Trigonal SrTiF6 from first principles

The starting structure is a guess, made by putting other elements into another crystal's structure, and relaxing or resizing it with learned potentials.

The geometry is from r2SCAN (our DFT code, 500 eV cutoff) under symmetry constraints. Single-point runs followed with the hybrid HSE06 (VASP). Values from PBEsol (our DFT code) follow a separate relaxation.

Computing times, on virtual CPUs of a shared AMD EPYC server
Method | k-points | One run
r2SCAN (our DFT code) | 5×5×5 | 16 s on 1 CPU
PBEsol (our DFT code) | 5×5×5 | 12 s on 1 CPU
mBEEF (VASP) | 5×5×5 | not given
B3LYP (VASP) | 3×3×3 | not given
HSE06 (VASP) | 3×3×3 | not given
RPA@r2SCAN (VASP) | n/a | not given
HSE06+BSE (VASP) | 4×4×4 | not given
One run is the wall time to compute the 8-atom cell from scratch, at fixed geometry with those k-points, plus any analysis of its bands, orbitals and charges, which differs between methods. The time of a method with +BSE in its name includes its semilocal bands and screening, but not the run whose gap it borrows. The RPA's time for a cell covers about twenty starts of its program, on the primitive cell and several k-meshes, which count as one run.

The relaxed crystal lies within 0.1 Å of the higher symmetry Fm-3m. In a test of crystals so near a higher symmetry, about one in twenty had stopped over 1 meV per atom short of its minimum.

data_SrTiF6
_symmetry_space_group_name_H-M 'R-3'
_symmetry_Int_Tables_number 148
_cell_length_a 6.061
_cell_length_b 6.061
_cell_length_c 14.847
_cell_angle_alpha 90
_cell_angle_beta 90
_cell_angle_gamma 120
loop_
_atom_site_label
_atom_site_fract_x
_atom_site_fract_y
_atom_site_fract_z
F1 0.1906 0.3756 0.0939
Ti1 0 0 0.5
Sr1 0 0 0

Sr has 6 F at 2.41 Å; Ti has 6 F at 1.87 Å.

Property | Method and value
Band gap (eV) | r2SCAN gives 5.49, HSE06 gives 7.14, PBEsol gives 4.98
Formation energy (eV/atom) | r2SCAN gives −3.916, PBEsol gives −3.664
Volume per atom (Å³) | r2SCAN gives 19.68, PBEsol gives 19.48
Mean static permittivity | r2SCAN gives 5.5, PBEsol gives 6.1
Bulk modulus (GPa) | PBEsol gives 51
Mean electronic permittivity | r2SCAN gives 1.97, PBEsol gives 2.07

In r2SCAN the gap is direct; the valence edge is mainly F p; the conduction edge is mainly Ti d. LDA in the program GPAW has no result, as its relaxation didn't settle in 14 steps. TASK in the program GPAW has no result, as it didn't converge within the allowed steps. Excitons were added by the Bethe-Salpeter equation (HSE06+BSE, in VASP), on PBEsol bands moved rigidly to the gap of HSE06. In tests, such excitons' binding energies lay up to 35% above those of published calculations. The ions are held still. In a polar crystal their screening weakens the real binding, at times severalfold if it is well under 1 eV. The equation's k-mesh and limited bands can put its refractive index 5% off, or 10% near the absorption edge. HSE06's gap is often 1 to 3 eV too narrow in a wide-gap crystal, and about 1 eV in a thin film, which puts the excitons too low by as much, and an index up to 15% too high. In HSE06+BSE, the lowest direct exciton's binding energy is 3.98 eV, the lowest bright exciton's energy is 4.36 eV and the mean refractive index at 589 nm is 1.53. The binding energy counts from the smallest direct gap, and that exciton is dark or weak.

At 0 K, r2SCAN finds a vibration that is very soft or unstable, though PBEsol finds no imaginary vibration at the zone centre. The RPA's numerical error is about 5 meV per atom in a crystal with a clear gap and 15 in one without, or at times three times that, so it doesn't resolve smaller differences. In RPA@r2SCAN (VASP), at the r2SCAN geometry, this crystal's formation energy from the elements is −3.745 eV/atom.